Relaxed structures from a DFT study of La in place of Zr paired with a vacancy of O at the 180° domain wall on (010) in polar orthorhombic (Pca21) ZrO2

They can include metastable forms and reference structures, such as a clean host or a free molecule. Learned potentials proposed many of the starting structures, and made any amorphous part.

The defect with the wall at one place (LaO175Zr87, charge +1), relaxed in r2SCAN+rVV10:
263
Lattice="5.0826 5.2714 0 -5.0826 5.2714 0 0.0003 -0.0006 55.8337" pbc="T T T"
O -1.294 1.542 0.092
O -3.836 6.327 0.095
O 1.247 6.327 0.095
O -1.294 6.813 0.092
Zr 0.009 2.634 1.291
Zr -2.527 5.241 1.292
Zr 2.556 5.241 1.292
Zr 0.009 7.906 1.291
O 1.282 1.619 2.553
O -1.273 3.665 2.556
O -3.815 4.219 2.555
O 1.268 4.219 2.555
O -1.259 6.265 2.551
O 3.824 6.265 2.551
O 1.282 6.89 2.553
O -1.273 8.937 2.556
Zr -2.553 2.647 3.834
Zr 2.529 2.647 3.834
Zr -0.007 5.245 3.834
Zr -0.007 10.517 3.834
O -1.242 1.556 5.015
O -3.785 6.343 5.018
O 1.298 6.343 5.018
O -1.242 6.827 5.015
O 1.377 3.748 5.165
O -1.164 4.151 5.167
O 3.918 4.151 5.168
O 1.376 9.02 5.165
Zr 0.084 2.523 6.301
Zr -2.454 5.38 6.301
Zr 2.628 5.38 6.301
Zr 0.084 7.794 6.301
O -0.718 0.747 7.333
O -0.718 6.018 7.333
O -3.259 7.16 7.332
O 1.824 7.16 7.332
O -0.764 3.397 7.925
O -3.305 4.511 7.925
O 1.777 4.511 7.925
O -0.763 8.669 7.925
Zr -2.511 2.782 8.975
Zr 2.571 2.782 8.975
Zr 0.031 5.127 8.976
Zr 0.031 10.398 8.976
O -1.224 1.435 9.986
O -3.766 6.476 9.986
O 1.317 6.476 9.986
O -1.224 6.707 9.986
O 1.323 3.846 10.343
O -1.219 4.065 10.343
O 3.864 4.065 10.343
O 1.323 9.118 10.343
Zr 0.044 2.483 11.338
Zr -2.497 5.43 11.337
Zr 2.586 5.43 11.337
Zr 0.044 7.755 11.338
O -0.676 0.712 12.35
O -0.676 5.984 12.35
O -3.217 7.202 12.35
O 1.866 7.202 12.35
O -0.666 3.346 13.039
O -3.208 4.57 13.039
O 1.875 4.57 13.039
O -0.666 8.617 13.039
Zr -2.489 2.797 14.027
Zr 2.594 2.797 14.027
Zr 0.053 5.121 14.027
Zr 0.053 10.392 14.027
O -1.216 1.432 15.045
O -3.758 6.487 15.045
O 1.325 6.487 15.045
O -1.216 6.704 15.045
O 1.337 3.842 15.402
O -1.204 4.077 15.402
O 3.878 4.077 15.402
O 1.337 9.114 15.402
Zr 0.044 2.496 16.389
Zr -2.497 5.425 16.388
Zr 2.586 5.425 16.388
Zr 0.044 7.768 16.389
O 1.782 1.874 17.468
O -0.76 6.048 17.468
O 4.323 6.048 17.468
O 1.782 7.145 17.468
O -0.685 3.391 18.054
O -3.227 4.531 18.053
O 1.856 4.531 18.053
O -0.685 8.663 18.054
Zr -2.424 2.757 19.061
Zr 2.659 2.757 19.061
Zr -4.963 5.17 19.061
Zr 0.12 5.17 19.061
O -1.147 1.526 20.224
O -3.688 6.403 20.222
O 1.395 6.403 20.223
O -1.147 6.798 20.225
O 1.352 3.727 20.373
O -1.19 4.204 20.37
O 3.892 4.204 20.37
O 1.352 8.998 20.372
Zr 0.039 2.62 21.524
Zr -2.498 5.315 21.524
Zr 2.585 5.315 21.524
Zr 0.039 7.892 21.525
O 1.311 1.616 22.83
O -1.161 3.657 22.845
O -3.701 4.287 22.848
O 1.382 4.287 22.85
O -1.231 6.328 22.83
O 3.852 6.328 22.829
O 1.311 6.887 22.83
O -1.161 8.928 22.846
Zr -2.47 2.651 24.067
Zr -5.007 5.3 24.068
Zr 0.075 5.3 24.067
Zr -2.471 7.922 24.069
O 1.316 3.73 25.299
O -1.226 4.226 25.294
O 3.855 4.226 25.294
O 1.316 9.002 25.295
O -3.899 6.403 25.448
O 1.183 6.402 25.448
O -1.359 1.553 25.451
O -1.359 6.826 25.453
Zr -0.038 2.769 26.544
Zr -2.575 5.189 26.543
Zr 2.506 5.19 26.541
Zr -0.034 8.041 26.541
O -1.773 3.412 27.605
O -4.31 4.549 27.608
O 0.776 4.545 27.614
O -1.76 8.693 27.615
O 0.785 1.909 28.205
O -1.752 6.054 28.206
O 3.327 6.052 28.207
O 0.787 7.184 28.203
Zr -0.004 0.166 29.213
Zr 0.008 5.447 29.22
Zr -2.535 7.79 29.214
Zr 2.545 7.789 29.22
O 1.28 3.866 30.268
O -1.267 4.093 30.251
O 3.803 4.097 30.282
O 1.271 9.141 30.26
O -1.302 1.455 30.631
O -3.843 6.508 30.607
O 1.247 6.5 30.613
O -1.304 6.737 30.629
Zr 0.005 2.809 31.568
Zr 2.534 5.148 31.595
Zr -2.56 5.154 31.567
Zr -0.009 8.102 31.597
O -1.803 3.392 32.597
O -4.382 4.614 32.608
O 0.712 4.571 32.615
O -1.795 8.671 32.71
O 0.675 1.948 33.326
O -1.863 6.008 33.313
O 0.717 7.212 33.272
O 3.229 5.971 33.352
Zr -0.065 5.45 34.226
Zr 2.573 7.802 34.231
Zr -0.021 0.181 34.309
Zr -2.591 7.767 34.328
O 1.268 9.153 35.161
O 1.239 3.911 35.303
O -1.299 4.101 35.313
O 3.76 4.043 35.621
O 1.234 6.568 35.592
O -1.315 1.476 35.69
O -3.842 6.513 35.669
O -1.301 6.749 35.715
Zr 2.392 5.286 36.592
Zr 0.136 8.058 36.558
Zr -0.036 2.851 36.691
Zr -2.543 5.149 36.688
O -4.347 4.536 37.46
O 0.628 4.673 37.634
O -1.865 3.346 37.734
O 0.849 2.1 38.316
O 2.966 5.891 38.375
O -1.913 6.1 38.414
O 0.532 7.323 38.412
La -0.039 0.074 39.397
Zr -0.092 5.404 39.44
Zr 2.443 7.725 39.474
Zr -2.681 7.636 39.714
O 1.108 3.845 40.444
O -1.389 4.033 40.417
O 3.619 3.871 40.47
O 1.242 8.975 40.598
O 1.165 6.421 40.76
O -1.325 6.549 40.9
O 3.655 6.703 40.873
O 1.254 1.313 40.995
Zr -0.121 2.79 41.889
Zr -2.609 5.031 41.915
Zr 2.424 5.084 41.861
Zr -0.1 7.994 41.896
O 3.135 3.298 42.847
O 0.598 4.568 42.831
O 0.576 9.832 42.824
O -1.915 3.322 42.882
O 3.149 5.941 43.546
O 0.648 7.161 43.548
O 0.584 1.931 43.586
O -1.925 5.946 43.578
Zr -0.082 0.134 44.566
Zr -0.08 5.399 44.592
Zr -2.63 7.72 44.58
Zr 2.472 7.702 44.6
O 1.178 3.837 45.536
O -1.359 4.017 45.543
O 3.72 4.02 45.531
O 1.181 9.098 45.523
O -3.888 6.466 45.925
O 1.196 6.468 45.924
O 3.737 6.645 45.928
O -1.341 6.655 45.922
Zr -0.071 2.767 46.932
Zr -2.617 5.084 46.929
Zr 2.471 5.077 46.933
Zr -0.073 8.044 46.927
O -1.911 3.303 47.9
O 3.173 3.304 47.9
O 0.633 4.543 47.902
O 0.631 9.817 47.898
O 0.644 1.905 48.608
O -1.899 5.945 48.605
O 3.185 5.945 48.608
O 0.643 7.177 48.604
Zr -0.062 0.13 49.623
Zr -0.062 5.402 49.621
Zr -2.604 7.722 49.623
Zr 2.478 7.723 49.622
O 1.2 3.821 50.601
O -1.342 4.034 50.6
O 3.74 4.034 50.6
O 1.199 9.092 50.6
O -1.328 1.403 50.962
O -3.87 6.451 50.963
O 1.212 6.451 50.962
O -1.329 6.675 50.962
Zr -0.045 2.757 51.981
Zr -2.585 5.1 51.982
Zr 2.497 5.101 51.982
Zr -0.045 8.028 51.981
O -1.799 3.367 53.016
O 0.742 4.491 53.016
O -1.799 8.639 53.016
O 0.742 9.762 53.016
O 0.71 1.866 53.614
O -1.831 5.993 53.615
O 3.251 5.993 53.615
O 0.711 7.137 53.614
Zr -0.089 5.361 54.657
Zr 4.994 5.361 54.656
Zr -2.633 7.774 54.656
Zr 2.45 7.774 54.657
O 1.15 3.73 55.774
O -1.391 4.136 55.776
O 3.692 4.137 55.777
O 1.15 9.002 55.773

The defect with the wall at one place (LaO175Zr87, charge +1), relaxed in r2SCAN+rVV10:
263
Lattice="5.0826 5.2714 0 -5.0826 5.2714 0 0.0003 -0.0006 55.8337" pbc="T T T"
O -1.353 1.561 0.054
O -3.894 6.353 0.054
O 1.189 6.353 0.054
O -1.353 6.833 0.054
Zr -0.04 2.665 1.212
Zr -2.581 5.25 1.212
Zr 2.502 5.249 1.213
Zr -0.04 7.937 1.212
O 1.177 1.636 2.527
O -1.305 3.68 2.515
O -3.846 4.235 2.515
O 1.236 4.235 2.515
O -1.364 6.279 2.527
O 3.719 6.279 2.527
O 1.177 6.907 2.527
O -1.305 8.951 2.515
Zr 2.479 2.647 3.756
Zr -0.061 5.268 3.756
Zr 5.022 5.269 3.756
Zr 2.48 7.919 3.756
O -1.299 1.569 4.978
O -3.839 6.347 4.977
O 1.242 6.347 4.978
O -1.298 6.84 4.978
O 1.371 3.75 5.136
O -1.171 4.167 5.136
O 3.912 4.166 5.135
O 1.371 9.02 5.135
Zr 0.052 2.53 6.231
Zr -2.489 5.387 6.23
Zr 2.594 5.386 6.23
Zr 0.053 7.801 6.229
O 1.794 1.895 7.29
O -0.749 6.024 7.294
O 4.337 6.021 7.289
O 1.792 7.165 7.291
O -0.761 3.391 7.895
O -3.304 4.526 7.894
O 1.782 4.529 7.898
O -0.762 8.664 7.894
Zr -2.527 2.787 8.907
Zr 2.561 2.787 8.905
Zr 0.018 5.134 8.91
Zr 0.015 10.397 8.906
O -1.248 1.425 9.936
O -3.785 6.486 9.941
O -1.244 6.71 9.946
O 1.293 6.488 9.95
O 1.323 3.85 10.311
O -1.221 4.062 10.306
O 3.863 4.059 10.317
O 1.319 9.123 10.307
Zr 0.04 2.467 11.251
Zr -2.506 5.433 11.264
Zr 2.58 5.431 11.271
Zr 0.034 7.76 11.282
O -0.638 0.687 12.279
O -0.652 5.976 12.282
O -3.208 7.215 12.31
O 1.881 7.214 12.292
O -0.646 3.334 12.991
O -3.188 4.606 13.001
O 1.909 4.582 13.02
O -0.646 8.602 13.064
Zr -2.475 2.818 13.941
Zr 0.032 5.07 13.937
Zr 2.577 2.795 13.979
Zr 0.041 10.393 13.988
O -1.257 1.381 14.891
O 1.292 6.508 14.947
O -1.234 6.619 14.933
O -3.777 6.51 15.033
O 1.355 9.124 15.339
O 1.342 3.861 15.372
O -1.196 4.05 15.399
O -1.177 9.245 15.529
Zr 0.115 7.642 16.155
Zr 0.019 2.49 16.34
Zr 2.552 5.434 16.358
Zr -2.501 5.454 16.37
O 4.243 6.11 17.226
O -0.761 6.197 17.434
O 1.711 7.121 17.433
O 1.724 1.813 17.516
O -3.119 4.41 17.974
O -0.57 3.384 18.107
O 2.138 4.468 18.115
Zr -2.493 2.784 19.128
Zr -0.004 5.162 19.131
La 0 10.459 19.053
Zr 2.38 2.723 19.274
O -1.223 6.716 20.04
O 1.309 6.444 20.115
O -1.294 1.542 20.261
O -3.761 6.534 20.288
O -1.269 4.138 20.446
O 1.197 3.878 20.506
O 3.73 3.913 20.516
O 1.343 9.03 20.516
Zr 2.538 5.424 21.549
Zr -0.002 7.745 21.531
Zr -0.015 2.511 21.61
Zr -2.527 5.394 21.589
O -0.729 5.973 22.497
O 4.356 5.954 22.523
O 1.795 7.165 22.549
O 1.802 1.922 22.578
O -0.812 3.378 23.213
O -3.309 4.543 23.216
O 1.761 4.538 23.194
O -0.742 8.609 23.215
Zr -2.598 2.781 24.261
Zr 2.516 2.793 24.259
Zr -0.033 5.118 24.257
Zr -0.037 10.379 24.255
O -1.289 1.419 25.204
O -3.83 6.479 25.222
O 1.252 6.479 25.223
O -1.283 6.683 25.206
O 1.23 3.859 25.583
O -1.307 4.048 25.593
O 3.777 4.051 25.597
O 1.232 9.122 25.595
Zr -0.033 2.474 26.606
Zr -2.575 5.428 26.609
Zr 2.51 5.43 26.614
Zr -0.035 7.743 26.615
O 1.805 1.94 27.578
O -0.741 5.971 27.582
O 4.342 5.972 27.58
O 1.801 7.208 27.582
O -0.75 3.341 28.279
O -3.294 4.565 28.28
O 1.789 4.564 28.279
O -0.752 8.615 28.281
Zr -2.576 2.792 29.302
Zr 2.504 2.79 29.302
Zr -0.037 5.114 29.303
Zr -0.036 10.387 29.303
O -1.293 1.426 30.28
O -3.834 6.481 30.28
O 1.249 6.48 30.28
O -1.293 6.697 30.28
O 1.233 3.841 30.639
O -1.308 4.065 30.64
O 3.774 4.065 30.64
O 1.233 9.113 30.64
Zr -0.046 2.489 31.664
Zr -2.588 5.418 31.664
Zr 2.495 5.418 31.664
Zr -0.046 7.76 31.664
O 1.711 1.88 32.697
O -0.831 6.027 32.697
O 4.252 6.027 32.697
O 1.711 7.152 32.697
O -0.796 3.383 33.294
O -3.337 4.524 33.294
O 1.745 4.524 33.294
O -0.796 8.654 33.294
Zr -2.532 2.745 34.339
Zr 2.55 2.745 34.339
Zr 0.009 5.162 34.339
Zr 0.009 10.433 34.339
O -1.226 1.522 35.457
O -3.767 6.385 35.456
O 1.316 6.385 35.456
O -1.226 6.794 35.457
O 1.215 3.711 35.607
O -1.327 4.196 35.607
O 3.756 4.196 35.607
O 1.215 8.982 35.607
Zr -0.084 2.621 36.81
Zr -2.626 5.287 36.81
Zr 2.457 5.287 36.81
Zr -0.085 7.893 36.81
O 1.208 1.598 38.071
O -1.356 3.641 38.065
O -3.897 4.268 38.065
O 1.185 4.268 38.065
O -1.334 6.311 38.071
O 3.749 6.311 38.072
O 1.208 6.869 38.071
O -1.356 8.913 38.065
Zr 2.49 2.614 39.354
Zr -0.051 5.295 39.354
Zr 5.032 5.295 39.354
Zr 2.49 7.886 39.354
O 1.187 3.715 40.533
O -1.354 4.195 40.533
O 3.728 4.195 40.533
O 1.187 8.987 40.533
O -1.427 1.52 40.681
O -3.968 6.39 40.681
O 1.114 6.39 40.681
O -1.427 6.791 40.681
Zr -0.135 2.748 41.821
Zr -2.677 5.163 41.821
Zr 2.406 5.163 41.821
Zr -0.136 8.019 41.821
O -1.873 3.384 42.847
O 3.21 3.384 42.847
O 0.668 4.526 42.847
O 0.668 9.798 42.847
O 0.722 1.877 43.44
O -1.819 6.034 43.44
O 3.264 6.034 43.44
O 0.722 7.148 43.44
Zr -0.069 0.149 44.495
Zr -0.069 5.42 44.495
Zr -2.61 7.762 44.495
Zr 2.472 7.762 44.495
O 1.187 3.841 45.501
O -1.354 4.07 45.501
O 3.729 4.07 45.501
O 1.187 9.113 45.501
O -1.356 1.429 45.859
O -3.897 6.483 45.859
O 1.185 6.483 45.859
O -1.356 6.7 45.859
Zr -0.076 2.793 46.857
Zr -2.618 5.118 46.857
Zr 2.465 5.118 46.857
Zr -0.076 8.065 46.857
O -1.897 3.346 47.865
O 3.186 3.346 47.865
O 0.645 4.565 47.865
O 0.645 9.837 47.865
O 0.641 1.933 48.554
O -1.9 5.979 48.554
O 3.183 5.979 48.554
O 0.641 7.204 48.554
Zr -0.075 0.159 49.547
Zr -0.075 5.431 49.547
Zr -2.616 7.753 49.547
Zr 2.466 7.753 49.547
O 1.196 3.849 50.561
O -1.346 4.063 50.561
O 3.737 4.063 50.561
O 1.195 9.12 50.561
O -1.355 1.437 50.918
O -3.896 6.475 50.918
O 1.186 6.475 50.918
O -1.355 6.708 50.918
Zr -0.061 2.785 51.908
Zr -2.602 5.127 51.908
Zr 2.48 5.127 51.908
Zr -0.061 8.056 51.908
O -1.802 3.405 52.981
O 3.281 3.405 52.981
O -4.343 4.507 52.981
O 0.739 4.507 52.981
O 0.674 1.893 53.571
O -1.867 6.02 53.571
O 3.215 6.02 53.571
O 0.674 7.164 53.571
Zr 2.415 2.526 54.581
Zr -0.126 5.387 54.581
Zr 4.956 5.387 54.581
Zr 2.415 7.797 54.581
O 1.14 3.759 55.74
O -1.402 4.154 55.74
O 3.681 4.154 55.74
O 1.14 9.03 55.74

The defect with the wall at one place (LaO175Zr87, charge +1), relaxed in r2SCAN+rVV10:
263
Lattice="5.0826 5.2714 0 -5.0826 5.2714 0 0.0003 -0.0006 55.8337" pbc="T T T"
O -1.273 1.556 0.06
O -3.815 6.345 0.06
O 1.268 6.345 0.06
O -1.273 6.828 0.06
Zr 0.033 2.654 1.243
Zr -2.507 5.249 1.243
Zr 2.576 5.249 1.243
Zr 0.033 7.925 1.243
O 1.277 1.63 2.531
O -1.244 3.673 2.527
O -3.785 4.231 2.526
O 1.297 4.231 2.526
O -1.264 6.274 2.531
O 3.819 6.274 2.531
O 1.278 6.902 2.531
O -1.244 8.945 2.526
Zr -2.532 2.649 3.79
Zr 2.55 2.649 3.79
Zr 0.01 5.257 3.79
Zr 0.01 10.529 3.79
O -1.228 1.562 4.994
O -3.769 6.345 4.995
O 1.313 6.345 4.995
O -1.228 6.834 4.994
O 1.415 3.748 5.146
O -1.126 4.16 5.146
O 3.956 4.16 5.146
O 1.415 9.019 5.146
Zr 0.11 2.526 6.266
Zr -2.431 5.382 6.266
Zr 2.652 5.382 6.266
Zr 0.11 7.797 6.266
O -0.694 0.749 7.314
O -0.694 6.02 7.314
O -3.235 7.161 7.314
O 1.847 7.16 7.314
O -0.724 3.393 7.91
O -3.266 4.516 7.91
O 1.817 4.516 7.91
O -0.724 8.665 7.91
Zr -2.478 2.782 8.945
Zr 2.605 2.782 8.945
Zr 0.063 5.127 8.946
Zr 0.063 10.399 8.945
O -1.196 1.433 9.973
O -3.737 6.477 9.973
O 1.346 6.477 9.973
O -1.196 6.704 9.973
O 1.361 3.845 10.331
O -1.18 4.064 10.331
O 3.903 4.064 10.33
O 1.361 9.117 10.331
Zr 0.078 2.481 11.313
Zr -2.463 5.429 11.313
Zr 2.62 5.429 11.313
Zr 0.078 7.753 11.313
O -0.634 0.707 12.336
O -0.634 5.978 12.336
O -3.176 7.203 12.336
O 1.907 7.203 12.335
O -0.622 3.337 13.037
O -3.163 4.574 13.037
O 1.919 4.573 13.037
O -0.622 8.608 13.037
Zr -2.456 2.799 14.009
Zr 2.626 2.799 14.009
Zr 0.085 5.111 14.009
Zr 0.085 10.384 14.009
O -1.187 1.414 15.025
O -3.727 6.497 15.026
O 1.355 6.496 15.024
O -1.186 6.685 15.025
O -3.708 3.857 15.409
O 1.375 3.858 15.411
O -1.167 4.053 15.411
O -1.167 9.325 15.408
Zr 0.088 2.477 16.366
Zr -2.453 5.434 16.364
Zr 2.63 5.434 16.363
Zr 0.089 7.748 16.362
O -0.618 0.707 17.392
O -0.618 5.98 17.398
O -3.159 7.203 17.396
O 1.923 7.204 17.393
O -0.589 3.329 18.106
O -3.133 4.579 18.1
O 1.948 4.579 18.105
O -0.597 8.608 18.098
Zr -2.432 2.793 19.063
Zr 2.653 2.804 19.059
Zr 0.112 5.114 19.065
Zr 0.11 10.381 19.058
O -1.169 1.409 20.09
O -3.704 6.498 20.095
O 1.374 6.489 20.092
O -1.162 6.699 20.093
O -3.685 3.846 20.453
O 1.409 3.849 20.484
O -1.14 4.059 20.47
O -1.137 9.332 20.468
Zr 0.115 2.468 21.417
Zr -2.432 5.435 21.406
Zr 2.652 5.421 21.431
Zr 0.101 7.767 21.429
O -0.632 0.725 22.478
O -0.637 6.005 22.484
O -3.172 7.181 22.527
O 1.891 7.165 22.459
O -0.549 3.348 23.133
O -3.142 4.546 23.085
O 1.974 4.573 23.202
O -0.612 8.609 23.175
Zr -2.385 2.789 24.062
Zr -4.896 5.134 24.128
Zr 0.142 5.138 24.1
Zr -2.398 8.053 24.17
O -1.118 1.395 25.184
O 1.402 6.551 25.229
O -1.224 4.128 25.349
O -3.626 6.464 25.283
O -1.09 6.686 25.281
O 1.403 9.05 25.376
O 1.419 3.871 25.571
O -1.045 9.382 25.571
Zr 0.034 2.601 26.518
Zr 2.697 5.429 26.514
Zr 0.218 7.763 26.471
Zr -2.351 5.334 26.624
O -1.377 1.578 27.745
O -0.569 4.184 27.704
O -3.473 3.98 27.839
O 1.29 1.682 27.856
O 1.231 6.517 27.882
O -1.293 6.688 27.931
O 3.083 4.118 27.998
La -0.044 0.053 29.128
Zr -0.107 5.41 29.279
Zr 2.425 7.793 29.31
Zr -2.538 7.852 29.322
O 1.107 3.864 30.156
O -1.448 4.098 30.248
O 3.678 3.993 30.489
O 1.237 6.498 30.523
O 1.186 8.987 30.451
O -1.375 1.463 30.597
O -1.284 6.642 30.559
O -3.785 6.611 30.67
Zr -0.065 2.781 31.659
Zr -2.644 5.109 31.711
Zr 2.459 5.148 31.708
Zr -0.121 8.028 31.76
O 0.647 4.576 32.604
O -1.851 3.358 32.685
O 0.657 9.833 32.705
O 3.188 3.364 32.76
O -1.817 6.018 33.315
O 3.237 5.999 33.342
O 0.734 7.155 33.349
O 0.669 1.926 33.35
Zr -0.054 0.158 34.408
Zr -0.042 5.418 34.389
Zr -2.602 7.742 34.418
Zr 2.512 7.759 34.395
O 1.196 3.854 35.35
O -1.337 4.063 35.363
O 3.746 4.062 35.383
O 1.206 9.113 35.362
O -1.321 1.421 35.738
O -3.864 6.484 35.747
O 1.223 6.484 35.735
O -1.312 6.674 35.728
Zr -0.051 2.796 36.765
Zr -2.591 5.102 36.764
Zr 2.489 5.112 36.763
Zr -0.049 8.062 36.757
O -1.886 3.325 37.728
O 3.189 3.32 37.726
O 0.653 4.569 37.728
O 0.656 9.837 37.732
O 0.671 1.926 38.438
O -1.867 5.969 38.437
O 3.217 5.969 38.437
O 0.676 7.196 38.435
Zr -0.029 0.155 39.459
Zr -0.031 5.429 39.46
Zr -2.572 7.741 39.458
Zr 2.51 7.74 39.461
O 1.227 3.853 40.418
O -1.315 4.043 40.419
O 3.768 4.043 40.418
O 1.227 9.123 40.42
O -1.3 1.404 40.807
O -3.841 6.491 40.807
O 1.241 6.491 40.807
O -1.3 6.676 40.806
Zr -0.029 2.793 41.812
Zr -2.57 5.103 41.812
Zr 2.513 5.102 41.812
Zr -0.029 8.065 41.812
O -1.872 3.324 42.785
O 0.669 4.572 42.785
O -1.872 8.596 42.785
O 0.669 9.843 42.786
O 0.681 1.931 43.5
O -1.86 5.965 43.5
O 3.222 5.965 43.5
O 0.681 7.202 43.5
Zr -0.018 0.157 44.51
Zr -0.018 5.428 44.51
Zr -2.559 7.739 44.51
Zr 2.524 7.739 44.51
O 1.243 3.853 45.479
O -1.298 4.043 45.479
O 3.785 4.043 45.479
O 1.244 9.125 45.479
O -1.289 1.407 45.866
O -3.831 6.49 45.866
O 1.252 6.49 45.866
O -1.289 6.678 45.866
Zr -0.014 2.792 46.863
Zr -2.555 5.105 46.863
Zr 2.527 5.104 46.863
Zr -0.014 8.063 46.863
O -1.848 3.332 47.852
O -4.389 4.565 47.852
O 0.694 4.565 47.852
O -1.848 8.603 47.852
O 0.695 1.929 48.554
O -1.847 5.968 48.554
O 3.236 5.968 48.554
O 0.695 7.2 48.554
Zr -0.015 0.152 49.559
Zr -0.015 5.424 49.559
Zr -2.557 7.745 49.559
Zr 2.526 7.745 49.559
O 1.25 3.841 50.558
O -1.292 4.056 50.558
O 3.791 4.056 50.558
O 1.25 9.113 50.558
O -1.289 1.427 50.916
O -3.83 6.47 50.916
O 1.253 6.47 50.916
O -1.289 6.699 50.916
Zr -0.001 2.777 51.925
Zr -2.542 5.12 51.926
Zr 2.541 5.12 51.926
Zr -0.001 8.049 51.925
O -1.75 3.392 52.98
O -4.291 4.506 52.98
O 0.792 4.506 52.98
O -1.75 8.663 52.98
O 0.744 1.885 53.574
O -1.798 6.013 53.575
O 3.285 6.013 53.575
O 0.744 7.157 53.574
Zr -0.058 0.107 54.604
Zr -0.058 5.379 54.604
Zr -2.6 7.791 54.604
Zr 2.483 7.791 54.604
O 1.193 3.748 55.745
O -1.348 4.152 55.745
O 3.735 4.152 55.745
O 1.193 9.019 55.745
